Relaxed point defects in TlSrO2 (Cmmm)

Each is one defect in a periodic cell, named by the atoms that it adds and removes. Nearby atoms may have rearranged, and its site needn't be the most stable one. Unless it was free, the lattice is the bulk crystal's, which may come from another functional.

One Sr vacancy (O24Sr11Tl12, charge -2), relaxed in r2SCAN:
47
Lattice="-3.6842 5.0842 7.1574 -3.6842 -5.0842 7.1574 7.3684 0 7.1574" pbc="T T T"
O 1.462 -0.085 1.8
Tl -0.022 0.024 3.569
O 1.547 0.043 5.315
O -1.545 -0.041 5.417
Sr -1.891 2.526 5.422
Sr -1.807 -2.567 5.521
O 0.191 -2.309 7.016
Tl 3.69 0.027 7.112
O 0.012 2.355 7.144
Tl -3.685 -5.05 7.195
Tl 0.026 -0.018 7.162
Tl -3.54 -0.165 7.296
Sr 1.756 -2.527 8.924
O 1.606 0.014 8.925
O -1.458 0.09 8.932
Sr -1.839 2.544 8.944
Sr 1.843 2.571 8.913
O 5.766 -0.009 8.963
Tl -0.136 -4.917 10.6
O 3.712 -2.74 10.745
Tl -3.583 -0.099 10.677
Tl 0.006 -0.031 10.695
O 0.042 2.34 10.708
O -3.693 2.734 10.744
O 3.67 2.74 10.73
O 0.116 -2.321 10.813
Tl 3.681 -0.024 10.78
O -3.868 -2.77 10.877
Sr -1.868 -2.515 12.373
Sr 1.84 -2.539 12.52
O -5.819 -0.009 12.549
O -1.546 0.012 12.497
O 1.513 0.023 12.523
Sr 1.843 2.545 12.525
Sr -1.79 2.562 12.466
O 3.568 -2.76 14.229
O -0.02 -2.339 14.306
Tl -0.003 0 14.301
O 0.016 2.349 14.317
O 3.647 2.748 14.339
Tl -3.784 0.109 14.374
Sr 1.935 -2.551 16.128
O -1.521 0.02 16.088
O 1.523 -0.014 16.117
Sr 1.844 2.518 16.131
Tl 0.006 0.004 17.902
O -1.508 -0.016 19.68

One Sr vacancy (O24Sr11Tl12, charge -1, atomic moments summing to 0.9 μB), loosely relaxed in r2SCAN:
47
Lattice="-3.6842 5.0842 7.1574 -3.6842 -5.0842 7.1574 7.3684 0 7.1574" pbc="T T T"
O 1.532 -0.064 1.78
Tl -0.012 0.033 3.555
O 1.597 0.038 5.232
Sr -1.908 2.52 5.43
Sr -1.8 -2.563 5.491
O -1.594 -0.034 5.502
O 0.199 -2.264 7.012
Tl 3.695 0.028 7.116
O 0.008 2.307 7.148
Tl -3.672 -5.036 7.196
Tl 0.018 -0.028 7.178
O -3.701 2.719 7.196
Tl -3.478 -0.232 7.332
Sr 1.775 -2.529 8.927
O 5.826 -0.004 8.917
O -1.531 0.067 8.95
Sr 1.838 2.578 8.907
O 1.545 0.009 8.974
Sr -1.839 2.544 8.953
Tl -0.204 -4.849 10.557
O 3.712 -2.757 10.744
Tl -3.598 -0.135 10.699
Tl -0.012 -0.044 10.694
O 0.039 2.369 10.693
O -3.703 2.782 10.742
O 3.663 2.777 10.736
O 0.092 -2.391 10.809
Tl 3.679 -0.023 10.775
O -3.872 -2.816 10.875
Sr -1.885 -2.517 12.413
Sr -1.77 2.569 12.442
Sr 1.847 -2.54 12.518
O -1.502 0.009 12.471
O 1.558 0 12.484
Sr 1.844 2.544 12.538
O -5.862 -0.004 12.578
O 3.588 -2.688 14.243
O -0.011 -2.322 14.299
Tl 0.025 -0.007 14.29
O 0.009 2.312 14.313
Tl -3.764 0.141 14.351
Sr 1.909 -2.551 16.134
O -1.538 0.025 16.123
O 1.544 -0.022 16.082
Sr 1.851 2.509 16.116
Tl -0.018 0.012 17.913
O -1.553 0.005 19.719

One Tl vacancy (O24Sr12Tl11, charge +1), relaxed in r2SCAN:
47
Lattice="-3.6842 5.0842 7.1574 -3.6842 -5.0842 7.1574 7.3684 0 7.1574" pbc="T T T"
O 1.443 0.003 1.909
Tl -0.022 0.013 3.566
O -1.468 0.001 5.192
O 1.639 0.002 5.185
Sr -1.816 -2.596 5.375
Sr -1.816 2.601 5.374
Tl 0.113 0.001 7.051
Tl 3.708 -0.008 7.145
O -3.655 -2.829 7.166
O -0.023 -2.141 7.166
Tl -3.657 0.01 7.22
Tl 7.321 0 7.243
O -0.025 2.142 7.165
O -3.659 2.828 7.164
Sr 1.821 2.575 8.947
Sr 1.822 -2.576 8.954
Sr -1.841 -2.531 8.954
O 1.451 0 9.007
O 5.772 0.001 9.04
Sr -1.84 2.534 8.957
O -2.007 -0.003 9.24
Tl -0.068 5.072 10.646
O 3.694 -2.754 10.733
O -3.678 -2.416 10.745
O -0.022 -2.359 10.738
Tl -0.084 -0.002 10.706
O -3.68 2.399 10.742
O -0.014 2.361 10.74
O 3.689 2.753 10.733
Tl -3.679 -0.001 10.798
Tl 3.671 0.012 10.751
O -5.486 0 12.198
O -1.771 0 12.294
Sr -1.859 -2.491 12.519
Sr 1.841 -2.548 12.502
Sr -1.864 2.492 12.518
Sr 1.841 2.549 12.51
O 1.349 0.001 12.594
Tl -0.083 0 14.241
O -0.01 -2.338 14.311
O -0.015 2.337 14.31
Sr 1.841 -2.507 16.125
O -1.283 0 16.063
Sr 1.837 2.516 16.123
O 1.994 0.002 16.287
Tl 0.12 0.001 17.885
O -1.401 0 19.732

One Tl vacancy (O24Sr12Tl11, charge +3), loosely relaxed in r2SCAN:
47
Lattice="-3.6842 5.0842 7.1574 -3.6842 -5.0842 7.1574 7.3684 0 7.1574" pbc="T T T"
O 2.055 0.006 2.228
Tl 0.059 0.01 3.641
Tl 3.593 0.004 3.643
O 1.64 0.005 5.213
Sr -1.799 -2.587 5.357
O -1.551 0.004 5.44
Sr -1.797 2.601 5.361
Tl 0.004 0.006 7.099
Tl 3.749 -0.002 7.137
O 0.008 -2.247 7.159
Tl -3.671 0.007 7.246
O 0.013 2.257 7.162
Sr -1.836 -2.547 8.948
Sr -1.835 2.556 8.948
Sr 1.854 -2.513 8.96
O 1.214 0.007 9.037
Sr 1.85 2.526 8.961
O -2.096 0.003 9.113
O 5.788 0.006 9.419
O 3.714 -2.901 10.747
O -0.016 -2.555 10.72
O -3.652 -2.496 10.722
Tl -3.665 0.01 10.659
O -3.651 2.504 10.723
O -0.02 2.567 10.723
O 3.712 2.911 10.744
Tl -0.105 0.006 10.762
Tl 3.856 0.017 10.873
O -5.325 0.005 12.042
O -1.813 0.004 12.163
Sr -1.824 -2.505 12.522
Sr 1.806 -2.518 12.504
Sr -1.829 2.514 12.521
Sr 1.807 2.53 12.5
O 1.333 0.006 12.59
O 3.691 -2.047 14.241
O 3.692 2.059 14.242
O 0.015 -2.328 14.332
Tl -3.662 0.01 14.324
O 0.016 2.342 14.328
Tl 0.073 0.005 14.392
O -1.486 0.007 15.991
O 1.904 0.007 16.035
Sr 1.889 -2.557 16.094
Sr 1.889 2.571 16.1
Tl 0.071 0.006 17.814
O -2.183 0.007 19.288

One Tl vacancy (O24Sr12Tl11, charge -1), loosely relaxed in r2SCAN:
47
Lattice="-3.6842 5.0842 7.1574 -3.6842 -5.0842 7.1574 7.3684 0 7.1574" pbc="T T T"
O 1.486 0.003 1.822
Tl -0.002 0.003 3.575
O -1.53 -0.001 5.316
O 1.579 0.003 5.322
Sr -1.807 -2.587 5.39
Sr -1.806 2.587 5.377
Tl 3.664 -0.001 7.14
O -3.681 -2.726 7.155
O 0.014 -2.257 7.153
Tl -3.656 0.003 7.171
Tl 0.002 0.006 7.155
O -0.006 2.265 7.157
O -3.669 2.732 7.154
Sr -1.808 -2.577 8.919
Sr 1.812 -2.589 8.94
O 5.828 -0.001 8.929
Sr -1.811 2.579 8.933
Sr 1.817 2.583 8.915
O -1.574 -0.004 8.991
O 1.536 0.001 8.992
O -3.669 -2.708 10.723
O 3.697 -2.72 10.73
O -0.012 -2.371 10.743
Tl 0.011 -0.002 10.735
Tl 3.686 0.001 10.733
O 0.01 2.372 10.742
O -3.686 2.717 10.722
O 3.681 2.723 10.735
Tl -3.64 0.001 10.827
Sr -1.87 -2.51 12.549
Sr 1.849 -2.547 12.502
O -5.895 0.001 12.49
O -1.481 -0.003 12.486
O 1.546 0.002 12.54
Sr -1.866 2.505 12.53
Sr 1.847 2.546 12.529
O 0.005 -2.356 14.307
Tl -7.35 0.001 14.312
Tl -0.014 0.001 14.312
O -0.013 2.355 14.313
Sr 1.843 -2.537 16.115
O -1.469 -0.003 16.136
O 1.558 0.001 16.082
Sr 1.845 2.536 16.095
Tl -3.721 -0.002 17.799
Tl 0.003 0.002 17.891
O -1.555 -0.002 19.698

One Tl vacancy (O24Sr12Tl11, charge -3), relaxed in r2SCAN:
47
Lattice="-3.6842 5.0842 7.1574 -3.6842 -5.0842 7.1574 7.3684 0 7.1574" pbc="T T T"
O 1.599 0.002 1.873
Tl -0.006 0 3.576
Tl 3.681 0.001 3.607
O -1.637 -0.001 5.335
Sr -1.817 -2.558 5.393
O 1.396 0.004 5.402
Sr -1.811 2.56 5.396
O 0.01 -2.351 7.139
Tl -0.05 0.002 7.131
Tl 3.665 -0.013 7.126
O 0.009 2.355 7.148
O -3.657 -2.654 7.168
O -3.657 2.688 7.16
O -1.617 -0.003 8.813
Sr -1.798 -2.586 8.92
Sr 1.815 -2.612 8.921
O 1.447 0.008 8.937
O 6.004 0.002 8.868
Sr -1.81 2.585 8.929
Sr 1.822 2.62 8.92
Tl 0.014 0.007 10.646
Tl 3.647 0.005 10.613
O -3.681 -2.735 10.726
O 0.005 -2.383 10.701
O 0.011 2.403 10.695
O -3.681 2.735 10.737
O 3.69 -2.7 10.765
O 3.692 2.704 10.77
Tl -3.731 -0.005 10.87
O -1.558 0.012 12.149
O 1.797 0.005 12.147
Sr -1.847 -2.491 12.53
Sr 1.847 -2.526 12.506
Sr -1.837 2.499 12.529
Sr 1.84 2.53 12.516
O -5.813 0.006 12.595
O 0.001 -2.617 14.3
Tl -7.252 0.003 14.338
Tl 0.01 -0.015 14.315
O 0.006 2.523 14.315
Tl 3.657 0.004 14.354
Sr 1.82 -2.546 16.109
Sr 1.826 2.542 16.108
O 1.617 -0.001 16.423
O -1.744 0.007 16.49
Tl -0.011 0.004 17.966
O -1.451 0.002 19.747

One O vacancy (O23Sr12Tl12, charge +2), loosely relaxed in r2SCAN:
47
Lattice="-3.6842 5.0842 7.1574 -3.6842 -5.0842 7.1574 7.3684 0 7.1574" pbc="T T T"
Tl -0.044 0.006 3.784
Sr -1.837 -2.563 5.367
O 1.589 0.008 5.434
Sr -1.841 2.566 5.367
O -1.55 0.003 5.488
O -3.655 -2.802 7.136
O -3.657 2.809 7.136
O -0.003 -2.333 7.173
Tl 0.01 0.004 7.204
Tl 3.63 -0.003 7.157
O -0.003 2.345 7.174
Sr -1.81 -2.463 8.944
Sr 1.859 -2.534 8.944
O 1.524 0.01 8.925
O 6.249 0.003 8.931
Sr -1.812 2.465 8.948
Sr 1.859 2.544 8.941
O -1.604 0.001 9.054
O -3.618 -2.823 10.733
O 3.706 -2.727 10.714
O -0.014 -2.304 10.736
Tl 3.63 0.006 10.711
O -0.009 2.319 10.74
O 3.697 2.739 10.715
O -3.631 2.84 10.729
Tl -3.677 -0.008 10.766
Tl -0.004 0.005 10.751
O 1.529 0.009 12.439
Sr 1.829 -2.524 12.489
O -5.979 0.005 12.476
Sr -1.827 2.547 12.549
Sr 1.83 2.533 12.498
Sr -1.821 -2.54 12.552
O -1.686 0.001 12.72
O 0.032 -2.327 14.311
Tl 0.008 0.006 14.325
Tl 3.659 -0.005 14.294
O 0.03 2.338 14.313
Tl -3.604 0.001 14.353
Sr 1.861 -2.572 16.092
O -1.603 0.002 16.086
O 1.545 0.009 16.071
Sr 1.863 2.579 16.085
Tl -0.016 0.008 17.798
Tl -3.656 0.006 17.867
O -1.756 0.003 19.465
Tl -0.129 0.003 21.253

One O vacancy (O23Sr12Tl12, charge +4), loosely relaxed in r2SCAN:
47
Lattice="-3.6842 5.0842 7.1574 -3.6842 -5.0842 7.1574 7.3684 0 7.1574" pbc="T T T"
Tl 3.64 -0.001 3.643
Tl -0.13 0.008 3.694
Sr -1.857 -2.569 5.38
Sr -1.858 2.572 5.391
O -1.502 0.005 5.474
O 1.853 0.007 5.502
O 5.271 0.006 5.481
Tl 7.15 0.007 6.973
Tl -3.666 -0.017 7.138
Tl 3.602 0.009 7.13
O -3.633 -2.86 7.173
O 0.007 -2.297 7.153
Tl 0.082 0.007 7.167
O 0.016 2.315 7.161
O -3.644 2.875 7.171
O 1.875 0.007 8.69
O 5.724 0.004 8.804
Sr -1.759 -2.458 8.921
Sr 1.853 -2.514 8.939
Sr -1.775 2.462 8.918
Sr 1.86 2.519 8.947
O -1.521 0.005 9.066
O -3.605 -2.953 10.684
O 3.682 -2.828 10.713
Tl -3.649 -0.015 10.749
Tl 3.635 0.001 10.684
O 3.678 2.837 10.719
O -3.603 2.972 10.689
O 0.02 -2.209 10.757
Tl -0.061 0.008 10.841
O 0.018 2.229 10.757
Sr 1.85 -2.551 12.511
O -6.013 0.005 12.453
Sr 1.842 2.557 12.516
Sr -1.829 -2.579 12.563
O 1.444 0.008 12.63
Sr -1.823 2.586 12.572
O -1.661 0.003 12.766
O 0.022 -2.793 14.317
Tl 0.011 -0.01 14.319
O 0.024 2.821 14.326
Tl -3.613 0.001 14.368
O 1.578 0.005 15.944
O -1.477 -0.002 15.96
Sr 1.843 -2.591 16.067
Sr 1.853 2.594 16.073
Tl 0.08 0.005 17.74

One O vacancy (O23Sr12Tl12, charge -2), loosely relaxed in r2SCAN:
47
Lattice="-3.6842 5.0842 7.1574 -3.6842 -5.0842 7.1574 7.3684 0 7.1574" pbc="T T T"
Tl 0.184 -0.004 3.493
Sr -1.805 -2.524 5.347
Sr -1.799 2.52 5.344
O -1.398 -0.008 5.462
O 1.705 0.013 5.701
Tl 3.845 -0.013 7.094
O -3.676 -2.547 7.152
O 0.011 -2.428 7.19
Tl 0.097 0.003 7.174
O 0.006 2.438 7.193
Sr 1.868 -2.492 8.943
O -1.319 0.001 8.921
Sr 1.869 2.499 8.941
Sr -1.875 -2.39 8.956
O 1.644 0.006 9.02
Sr -1.874 2.393 8.95
O 5.374 0.019 9.179
O 3.689 -2.711 10.715
O -3.67 -2.555 10.737
O -0.008 -2.331 10.749
Tl -3.771 0.002 10.67
O -0.011 2.343 10.743
O -3.676 2.525 10.736
O 3.685 2.729 10.711
Tl 0.029 0.006 10.756
Tl 3.772 0.003 10.849
O -5.663 -0.002 12.182
Sr -1.856 -2.552 12.542
Sr 1.87 -2.515 12.521
Sr 1.868 2.529 12.512
Sr -1.855 2.569 12.537
O 1.292 0.007 12.575
O -1.768 0.007 12.696
Tl 3.627 0.008 14.21
O -0.014 -2.355 14.312
Tl -3.724 0.013 14.341
Tl -0.113 0.006 14.339
O -0.01 2.366 14.312
O 3.686 2.551 14.304
Tl -7.232 -0.003 14.354
O 1.402 0.011 16.049
Sr 1.836 -2.557 16.105
O -1.652 0 16.073
Sr 1.841 2.576 16.109
Tl -3.634 0.017 17.799
Tl -0.001 0.006 17.831
O -1.698 0.013 19.308

One O vacancy (O23Sr12Tl12, charge +1, atomic moments summing to 0.8 μB), loosely relaxed in r2SCAN:
47
Lattice="-3.6842 5.0842 7.1574 -3.6842 -5.0842 7.1574 7.3684 0 7.1574" pbc="T T T"
Tl 0.076 0.001 3.675
Sr -1.828 -2.542 5.355
Sr -1.83 2.547 5.356
O -1.481 0.003 5.453
O 1.68 0.006 5.578
O -3.651 -2.762 7.138
O -3.658 2.771 7.136
O -0.002 -2.361 7.177
Tl 0.024 0.005 7.196
Tl 3.633 -0.004 7.185
O -0.001 2.372 7.178
O 6.06 0.005 8.829
Sr -1.829 -2.457 8.948
Sr 1.854 -2.529 8.938
Sr -1.833 2.463 8.948
Sr 1.851 2.539 8.94
O -1.545 0.003 9.018
O 1.537 0.008 8.957
O -3.641 -2.66 10.734
O 3.688 -2.723 10.714
O -0.01 -2.319 10.743
Tl 3.68 0.001 10.712
O -0.014 2.33 10.744
O -3.647 2.653 10.731
O 3.686 2.728 10.712
Tl -3.708 0.003 10.778
Tl 0.003 0.006 10.754
Sr 1.832 -2.514 12.502
O -5.991 0.002 12.492
O 1.515 0.01 12.461
Sr 1.83 2.528 12.499
Sr -1.835 -2.538 12.553
Sr -1.835 2.549 12.551
O -1.67 0.003 12.71
O 0.023 -2.326 14.313
Tl -0.006 0.004 14.32
Tl 3.684 -0.002 14.293
O 0.024 2.336 14.314
Tl -3.629 0.005 14.356
Sr 1.868 -2.553 16.097
O -1.611 0.002 16.086
O 1.505 0.006 16.069
Sr 1.868 2.561 16.096
Tl -0.024 0.003 17.806
Tl -3.664 0.021 17.865
O -1.735 0.007 19.463
Tl -0.147 0.004 21.262

One O vacancy (O23Sr12Tl12, charge +3, atomic moments summing to 0.8 μB), relaxed in r2SCAN:
47
Lattice="-3.6842 5.0842 7.1574 -3.6842 -5.0842 7.1574 7.3684 0 7.1574" pbc="T T T"
Tl 3.657 0.009 3.61
Tl 0.027 0.003 3.658
Sr -1.819 -2.553 5.37
O 5.339 0.007 5.354
Sr -1.829 2.562 5.379
O -1.377 0.009 5.463
O 2.007 0.01 5.673
O -3.642 -2.886 7.186
O 0.013 -2.31 7.174
Tl -3.682 -0.025 7.153
Tl 0.101 0.007 7.209
Tl 3.637 -0.002 7.156
O 0.023 2.327 7.173
O -3.647 2.909 7.193
O 5.384 0.007 8.507
O 1.841 0.005 8.791
Sr 1.863 -2.525 8.937
Sr -1.792 2.458 8.948
Sr 1.86 2.526 8.947
Sr -1.788 -2.454 8.953
O -1.483 0.004 9.043
O 3.677 -2.806 10.729
O -3.649 -2.695 10.715
Tl 3.645 -0.008 10.706
O -3.647 2.703 10.713
O 3.674 2.815 10.73
O 0.014 -2.234 10.753
Tl -3.687 -0.003 10.771
Tl -0.026 0.008 10.815
O 0.013 2.251 10.759
O -6.004 0.008 12.433
Sr 1.82 -2.542 12.516
Sr 1.824 2.547 12.519
Sr -1.824 -2.547 12.569
O 1.485 0.009 12.577
Sr -1.826 2.558 12.575
O -1.635 0.007 12.765
Tl 3.449 -5.075 14.077
O 0.012 -2.616 14.316
Tl 0.007 -0.024 14.315
O 0.014 2.66 14.315
Tl -3.622 0.001 14.362
O 1.56 0.004 15.938
O -1.51 -0.003 16.016
Sr 1.829 -2.572 16.087
Sr 1.829 2.573 16.085
Tl 0.036 0.004 17.76

One O vacancy (O23Sr12Tl12, charge -1, atomic moments summing to 0.8 μB), relaxed in r2SCAN:
47
Lattice="-3.6842 5.0842 7.1574 -3.6842 -5.0842 7.1574 7.3684 0 7.1574" pbc="T T T"
Tl 0.028 0.001 3.623
Sr -1.828 -2.544 5.357
Sr -1.834 2.547 5.36
O -1.422 -0.001 5.476
O 1.671 0.008 5.563
O -3.675 -2.562 7.155
O 0.018 -2.401 7.181
Tl 0.094 0.006 7.176
Tl 3.777 -0.003 7.168
O 0.018 2.415 7.175
O -3.675 2.554 7.159
Sr -1.85 -2.388 8.949
O -1.344 0.004 8.941
Sr -1.842 2.396 8.943
Sr 1.86 2.523 8.95
Sr 1.869 -2.511 8.951
O 1.628 0.008 8.974
O 5.511 0.009 9.123
O 3.679 -2.712 10.723
O -3.658 -2.636 10.737
O -0.001 -2.333 10.741
Tl -3.768 0.001 10.677
O -0.003 2.345 10.745
O -3.666 2.611 10.726
O 3.682 2.725 10.711
Tl 0.033 0.006 10.758
Tl 3.735 -0.002 10.798
O -5.71 0.002 12.166
Sr -1.831 -2.545 12.537
Sr 1.85 -2.546 12.527
O 1.351 0.005 12.545
Sr -1.84 2.554 12.534
Sr 1.86 2.558 12.518
O -1.713 0.004 12.677
Tl 3.609 0.007 14.221
O -0.011 -2.355 14.318
Tl -3.655 0.02 14.317
Tl -0.07 0.004 14.325
O -0.004 2.368 14.31
Tl -7.118 -0.005 14.474
O 1.431 0.011 16.042
Sr 1.84 -2.537 16.098
O -1.629 0.003 16.075
Sr 1.834 2.552 16.104
Tl -3.682 0.013 17.807
Tl -0.028 0.005 17.833
O -1.792 0.009 19.312

One interstitial Sr atom (O24Sr13Tl12, charge +2), relaxed in r2SCAN:
49
Lattice="-3.6842 5.0842 7.1574 -3.6842 -5.0842 7.1574 7.3684 0 7.1574" pbc="T T T"
O 1.514 0.043 1.706
Tl 0.03 -0.019 3.585
Sr -1.799 2.491 5.348
Sr -1.88 -2.592 5.389
O 1.492 -0.092 5.383
O -1.54 -0.032 5.383
O -0.02 -2.33 7.21
Tl -3.602 -0.051 7.235
Tl -0.018 0.002 7.168
O -0.008 2.384 7.157
O -3.634 2.732 7.17
Tl 3.64 0.374 7.952
Sr -1.903 -2.456 8.904
Sr 1.953 -2.377 8.856
O -1.576 0.033 8.93
O 5.863 0.027 9.025
O 1.431 0.131 9.016
Sr -1.861 2.555 8.987
Sr 1.739 2.706 9.035
O 0.019 -2.435 10.643
O 3.701 -2.703 10.735
Tl -3.761 -0.039 10.653
O -3.739 2.733 10.717
O 3.706 2.752 10.682
O -3.655 -2.753 10.754
Tl -0.029 -0.021 10.754
O -0.035 2.368 10.891
Tl 3.822 -0.18 10.973
Sr -1.833 -2.63 12.515
Sr 1.829 -2.63 12.524
O -1.499 -0.164 12.498
O 1.487 -0.158 12.538
O -5.824 -0.034 12.505
Sr -2.153 2.178 12.531
Sr 2.154 2.176 12.515
Sr 0.004 4.133 12.518
Tl -3.833 -0.176 14.072
O 0.032 2.373 14.15
O 3.653 -2.754 14.289
Tl 0.027 -0.021 14.288
Tl 3.655 5.064 14.305
O -0.027 -2.433 14.393
O -1.431 0.123 16.027
Sr 1.902 -2.456 16.141
O 1.573 0.035 16.111
Sr 1.855 2.551 16.052
Tl -3.633 0.367 17.098
Tl 0.021 -0.001 17.874
O -1.487 -0.087 19.664

One interstitial Tl atom (O24Sr12Tl13, charge +1), relaxed in r2SCAN:
49
Lattice="-3.6842 5.0842 7.1574 -3.6842 -5.0842 7.1574 7.3684 0 7.1574" pbc="T T T"
O 1.47 0.013 1.722
Tl -0.025 -0.024 3.579
Tl 3.64 -0.74 5.298
Sr -1.871 -2.573 5.366
O -1.652 -0.03 5.387
O 1.3 -0.04 5.377
Sr -1.816 2.501 5.365
O -0.034 -2.363 7.185
Tl -3.63 -0.048 7.213
Tl -0.058 -0.008 7.171
O -0.008 2.391 7.168
O -3.639 2.718 7.176
Tl -3.671 5.058 7.151
Tl 3.688 0.307 7.88
Sr 1.949 -2.402 8.838
Sr -1.907 -2.473 8.897
O -1.552 0.014 8.914
O 5.866 0.01 9.014
O 1.45 0.076 8.962
Sr -1.86 2.545 8.984
Sr 1.765 2.648 9.04
O 0.02 -2.403 10.648
O -3.669 -2.731 10.748
O 3.693 -2.711 10.72
Tl -3.742 -0.056 10.671
Tl -0.013 -0.045 10.745
O -3.731 2.714 10.723
O 3.718 2.723 10.715
Tl 3.752 -0.121 10.95
O -0.027 2.281 10.865
Sr -1.835 -2.637 12.524
Sr 1.837 -2.645 12.523
O -1.49 -0.169 12.547
O 1.499 -0.158 12.541
O -5.745 -0.018 12.507
Sr -2.075 2.211 12.533
Sr 2.048 2.245 12.54
Tl -3.778 -0.15 14.088
O 0.033 2.309 14.186
O 3.664 -2.749 14.292
Tl 0.033 -0.048 14.309
O -0.017 -2.443 14.4
Sr 1.9 -2.478 16.146
O -1.381 0.049 16.083
O 1.589 0.015 16.139
Sr 1.86 2.537 16.074
Tl -3.624 0.366 17.067
Tl 0.054 -0.014 17.886
O -1.338 -0.062 19.678

One interstitial Tl atom (O24Sr12Tl13, charge +3), loosely relaxed in r2SCAN:
49
Lattice="-3.6842 5.0842 7.1574 -3.6842 -5.0842 7.1574 7.3684 0 7.1574" pbc="T T T"
O 1.235 0.021 1.896
Tl -0.141 0.057 3.573
O -1.728 0.052 5.188
Sr -1.882 -2.462 5.348
O 1.306 0.196 5.264
Sr -1.812 2.59 5.353
Tl 3.673 0.02 7.046
Tl -0.13 0.103 7.009
O -0.058 -2.106 7.144
O -0.017 2.308 7.191
O -3.645 2.921 7.15
Sr 1.941 -2.692 8.803
O -1.638 0.005 8.831
Sr -1.895 -2.582 8.906
O 1.913 -0.113 8.867
Sr 1.825 2.415 9.025
Sr -1.855 2.556 8.997
O 5.408 -0.033 9.292
Tl 0.126 -0.39 10.125
O 0.036 -2.596 10.605
O 3.71 -2.515 10.659
O -3.665 -2.365 10.724
Tl 3.748 0.058 10.672
O 3.768 2.409 10.704
O -3.759 2.51 10.689
Tl -3.753 0.05 10.784
O -0.024 2.425 10.881
O 2.398 0.055 12.254
O -2.431 0.138 12.435
Sr 2.048 2.83 12.441
Sr -1.853 -2.467 12.506
Sr 1.846 -2.454 12.491
O -5.608 0.061 12.544
Tl -0.042 0.686 12.498
Sr -2.047 2.885 12.471
O -0.005 2.334 14.053
O 3.678 -2.79 14.299
Tl -7.271 0.061 14.277
Tl 3.636 0.056 14.328
O -0.004 -2.646 14.378
Tl -3.733 0.01 14.375
Tl 0.134 -0.374 14.97
Sr 1.865 2.579 16.025
Sr 1.91 -2.646 16.147
O -1.454 -0.112 16.541
O 1.871 0.002 16.642
Tl -3.677 -0.002 17.823
Tl 0.119 0.233 18.081
O -1.355 0.154 19.708

One interstitial Tl atom (O24Sr12Tl13, charge -1), loosely relaxed in r2SCAN:
49
Lattice="-3.6842 5.0842 7.1574 -3.6842 -5.0842 7.1574 7.3684 0 7.1574" pbc="T T T"
Tl 2.404 -0.402 3.628
Tl -0.265 -0.068 3.702
Sr -1.887 -2.596 5.388
Sr -1.908 2.536 5.358
O -1.627 -0.025 5.508
O 5.489 0.065 5.894
O 1.772 -0.115 5.97
O -3.68 -2.745 7.212
O -0.055 -2.37 7.206
Tl -0.051 -0.052 7.235
O -0.052 2.282 7.172
Tl 3.696 0.052 7.425
Sr 1.896 -2.348 8.843
Sr -1.955 2.339 8.844
Sr -1.836 -2.655 8.939
O -1.58 -0.128 8.901
Sr 1.787 2.582 8.917
O 5.907 -0.049 8.992
O 1.38 0.086 9.17
O 0.147 -2.534 10.74
O 3.676 -2.497 10.731
Tl -3.667 -0.107 10.682
Tl -0.036 -0.033 10.737
O -3.75 2.433 10.744
O -0.219 2.467 10.735
O 3.636 2.693 10.689
O -3.709 -2.757 10.785
Tl 3.597 0.038 10.794
O -1.45 -0.153 12.303
O -5.975 -0.019 12.481
Sr 1.764 2.588 12.534
Sr -1.86 -2.648 12.559
Sr 1.882 -2.407 12.632
O 1.509 0.061 12.573
Sr -1.968 2.282 12.63
Tl -3.767 -0.12 14.051
Tl -0.02 -0.016 14.238
O -0.022 -2.349 14.304
Tl 3.65 -0.036 14.316
O -0.017 2.304 14.267
O 3.608 2.676 14.263
Tl 3.649 5.05 14.315
O -1.841 0.051 15.504
O -5.56 -0.132 15.58
O 1.558 -0.041 15.965
Sr 1.836 -2.604 16.117
Sr 1.815 2.529 16.086
Tl 0.196 0.001 17.771
Tl -2.472 0.337 17.847

One interstitial Tl atom (O24Sr12Tl13, charge +2, atomic moments summing to 0.9 μB), relaxed in r2SCAN:
49
Lattice="-3.6842 5.0842 7.1574 -3.6842 -5.0842 7.1574 7.3684 0 7.1574" pbc="T T T"
O 1.509 0.029 1.76
Tl -0.013 -0.026 3.583
Tl 3.662 -0.816 5.327
Sr -1.881 -2.577 5.37
O 1.394 -0.098 5.385
O -1.593 -0.028 5.385
Sr -1.804 2.501 5.361
Tl -3.677 5.056 7.149
O -0.041 -2.34 7.196
Tl -3.622 -0.057 7.218
Tl -0.04 -0.007 7.18
O -0.002 2.37 7.17
O -3.622 2.73 7.185
Tl 3.672 0.327 7.855
Sr 1.938 -2.394 8.842
Sr -1.909 -2.465 8.897
O -1.514 0.031 8.981
O 5.846 0.021 8.968
O 1.484 0.106 8.974
Sr -1.855 2.553 8.994
Sr 1.765 2.673 9.039
O 0.022 -2.434 10.632
O 3.69 -2.729 10.719
Tl -3.756 -0.063 10.663
O -3.747 2.731 10.711
O 3.724 2.748 10.698
O -3.657 -2.763 10.757
Tl -0.004 -0.037 10.759
Tl 3.78 -0.137 10.934
O -0.016 2.356 10.922
Sr -1.825 -2.659 12.53
Sr 1.827 -2.662 12.513
O -1.492 -0.176 12.539
O 1.499 -0.169 12.525
O -5.793 -0.019 12.513
Sr -2.119 2.203 12.531
Sr 2.106 2.222 12.531
Tl -3.785 -0.159 14.102
O 0.025 2.371 14.132
O 3.654 -2.77 14.283
Tl 0.017 -0.037 14.293
O -0.022 -2.453 14.407
Sr 1.902 -2.472 16.142
O 1.537 0.03 16.075
O -1.455 0.094 16.07
Sr 1.856 2.548 16.06
Tl -3.645 0.36 17.138
Tl 0.035 -0.009 17.87
O -1.415 -0.114 19.665
